Relaxed structures from a DFT study of Li on Al's site in Al (Fm-3m)

They can include metastable forms and reference structures, such as a clean host or a free molecule. Learned potentials proposed many of the starting structures, and made any amorphous part.

A periodic cell (Al215Li), relaxed in r2SCAN:
216
Lattice="0 11.9864 11.9864 11.9864 0 11.9864 11.9864 11.9864 0" pbc="T T T"
Li 0 0 0
Al 1.993 1.993 0
Al 3.994 3.994 0
Al 5.993 5.993 0
Al 7.993 7.993 0
Al 9.993 9.993 0
Al 1.993 0 1.993
Al 0 1.993 1.993
Al 5.993 3.996 1.998
Al 3.996 5.993 1.998
Al 7.99 5.993 1.998
Al 5.993 7.99 1.998
Al 11.986 9.993 1.993
Al 9.993 11.986 1.993
Al 3.994 0 3.994
Al 5.993 1.998 3.996
Al 0 3.994 3.994
Al 3.997 3.997 3.997
Al 7.99 3.996 3.996
Al 1.998 5.993 3.996
Al 5.993 5.993 3.996
Al 9.989 5.993 3.996
Al 3.996 7.99 3.996
Al 7.99 7.99 3.997
Al 11.986 7.993 3.994
Al 5.993 9.989 3.996
Al 9.989 9.989 3.998
Al 13.984 9.989 3.998
Al 7.993 11.986 3.994
Al 11.986 11.986 4.001
Al 9.989 13.984 3.998
Al 13.984 13.984 3.998
Al 5.993 0 5.993
Al 3.996 1.998 5.993
Al 7.99 1.998 5.993
Al 1.998 3.996 5.993
Al 5.993 3.996 5.993
Al 9.989 3.996 5.993
Al 0 5.993 5.993
Al 3.996 5.993 5.993
Al 7.99 5.993 5.993
Al 11.986 5.993 5.993
Al 1.998 7.99 5.993
Al 5.993 7.99 5.993
Al 9.989 7.99 5.993
Al 13.984 7.99 5.993
Al 3.996 9.989 5.993
Al 7.99 9.989 5.993
Al 11.986 9.989 5.996
Al 15.983 9.989 5.993
Al 5.993 11.986 5.993
Al 9.989 11.986 5.996
Al 13.984 11.986 5.996
Al 7.99 13.984 5.993
Al 11.986 13.984 5.996
Al 9.989 15.983 5.993
Al 7.993 0 7.993
Al 5.993 1.998 7.99
Al 3.996 3.996 7.99
Al 7.99 3.997 7.99
Al 11.986 3.994 7.993
Al 1.998 5.993 7.99
Al 5.993 5.993 7.99
Al 9.989 5.993 7.99
Al 13.984 5.993 7.99
Al 0 7.993 7.993
Al 3.997 7.99 7.99
Al 7.99 7.99 7.99
Al 11.986 7.99 7.99
Al 15.983 7.99 7.99
Al 5.993 9.989 7.99
Al 9.988 9.988 7.991
Al 13.985 9.988 7.991
Al 17.98 9.989 7.99
Al 3.994 11.986 7.993
Al 7.99 11.986 7.99
Al 11.986 11.986 7.992
Al 15.983 11.986 7.99
Al 5.993 13.984 7.99
Al 9.988 13.985 7.991
Al 13.985 13.985 7.991
Al 7.99 15.983 7.99
Al 11.986 15.983 7.99
Al 9.989 17.98 7.99
Al 9.993 0 9.993
Al 11.986 1.993 9.993
Al 5.993 3.996 9.989
Al 9.989 3.998 9.989
Al 13.984 3.998 9.989
Al 3.996 5.993 9.989
Al 7.99 5.993 9.989
Al 11.986 5.996 9.989
Al 15.983 5.993 9.989
Al 5.993 7.99 9.989
Al 9.988 7.991 9.988
Al 13.985 7.991 9.988
Al 17.98 7.99 9.989
Al 0 9.993 9.993
Al 3.998 9.989 9.989
Al 7.991 9.988 9.988
Al 11.986 9.989 9.989
Al 15.982 9.988 9.988
Al 19.975 9.989 9.989
Al 1.993 11.986 9.993
Al 5.996 11.986 9.989
Al 9.989 11.986 9.989
Al 13.984 11.986 9.989
Al 17.977 11.986 9.989
Al 3.998 13.984 9.989
Al 7.991 13.985 9.988
Al 11.986 13.984 9.989
Al 15.982 13.985 9.988
Al 19.975 13.984 9.989
Al 5.993 15.983 9.989
Al 9.988 15.982 9.988
Al 13.985 15.982 9.988
Al 7.99 17.98 9.989
Al 11.986 17.977 9.989
Al 9.989 19.975 9.989
Al 13.984 19.975 9.989
Al 9.993 1.993 11.986
Al 7.993 3.994 11.986
Al 11.986 4.001 11.986
Al 5.993 5.993 11.986
Al 9.989 5.996 11.986
Al 13.984 5.996 11.986
Al 3.994 7.993 11.986
Al 7.99 7.99 11.986
Al 11.986 7.992 11.986
Al 15.983 7.99 11.986
Al 1.993 9.993 11.986
Al 5.996 9.989 11.986
Al 9.989 9.989 11.986
Al 13.984 9.989 11.986
Al 17.977 9.989 11.986
Al 4.001 11.986 11.986
Al 7.992 11.986 11.986
Al 11.986 11.986 11.986
Al 15.981 11.986 11.986
Al 19.972 11.986 11.986
Al 5.996 13.984 11.986
Al 9.989 13.984 11.986
Al 13.984 13.984 11.986
Al 17.977 13.984 11.986
Al 7.99 15.983 11.986
Al 11.986 15.981 11.986
Al 15.983 15.983 11.986
Al 9.989 17.977 11.986
Al 13.984 17.977 11.986
Al 11.986 19.972 11.986
Al 9.989 3.998 13.984
Al 13.984 3.998 13.984
Al 7.99 5.993 13.984
Al 11.986 5.996 13.984
Al 5.993 7.99 13.984
Al 9.988 7.991 13.985
Al 13.985 7.991 13.985
Al 3.998 9.989 13.984
Al 7.991 9.988 13.985
Al 11.986 9.989 13.984
Al 15.982 9.988 13.985
Al 19.975 9.989 13.984
Al 5.996 11.986 13.984
Al 9.989 11.986 13.984
Al 13.984 11.986 13.984
Al 17.977 11.986 13.984
Al 3.998 13.984 13.984
Al 7.991 13.985 13.985
Al 11.986 13.984 13.984
Al 15.982 13.985 13.985
Al 19.975 13.984 13.984
Al 9.988 15.982 13.985
Al 13.985 15.982 13.985
Al 17.98 15.983 13.984
Al 11.986 17.977 13.984
Al 15.983 17.98 13.984
Al 9.989 19.975 13.984
Al 13.984 19.975 13.984
Al 9.989 5.993 15.983
Al 7.99 7.99 15.983
Al 11.986 7.99 15.983
Al 5.993 9.989 15.983
Al 9.988 9.988 15.982
Al 13.985 9.988 15.982
Al 7.99 11.986 15.983
Al 11.986 11.986 15.981
Al 15.983 11.986 15.983
Al 9.988 13.985 15.982
Al 13.985 13.985 15.982
Al 17.98 13.984 15.983
Al 11.986 15.983 15.983
Al 15.983 15.983 15.983
Al 19.976 15.983 15.983
Al 13.984 17.98 15.983
Al 17.98 17.98 15.983
Al 15.983 19.976 15.983
Al 9.989 7.99 17.98
Al 7.99 9.989 17.98
Al 11.986 9.989 17.977
Al 9.989 11.986 17.977
Al 13.984 11.986 17.977
Al 11.986 13.984 17.977
Al 15.983 13.984 17.98
Al 13.984 15.983 17.98
Al 17.98 15.983 17.98
Al 15.983 17.98 17.98
Al 19.977 17.98 17.98
Al 17.98 19.977 17.98
Al 9.989 9.989 19.975
Al 13.984 9.989 19.975
Al 11.986 11.986 19.972
Al 9.989 13.984 19.975
Al 13.984 13.984 19.975
Al 15.983 15.983 19.976
Al 17.98 17.98 19.977
Al 19.976 19.976 19.976
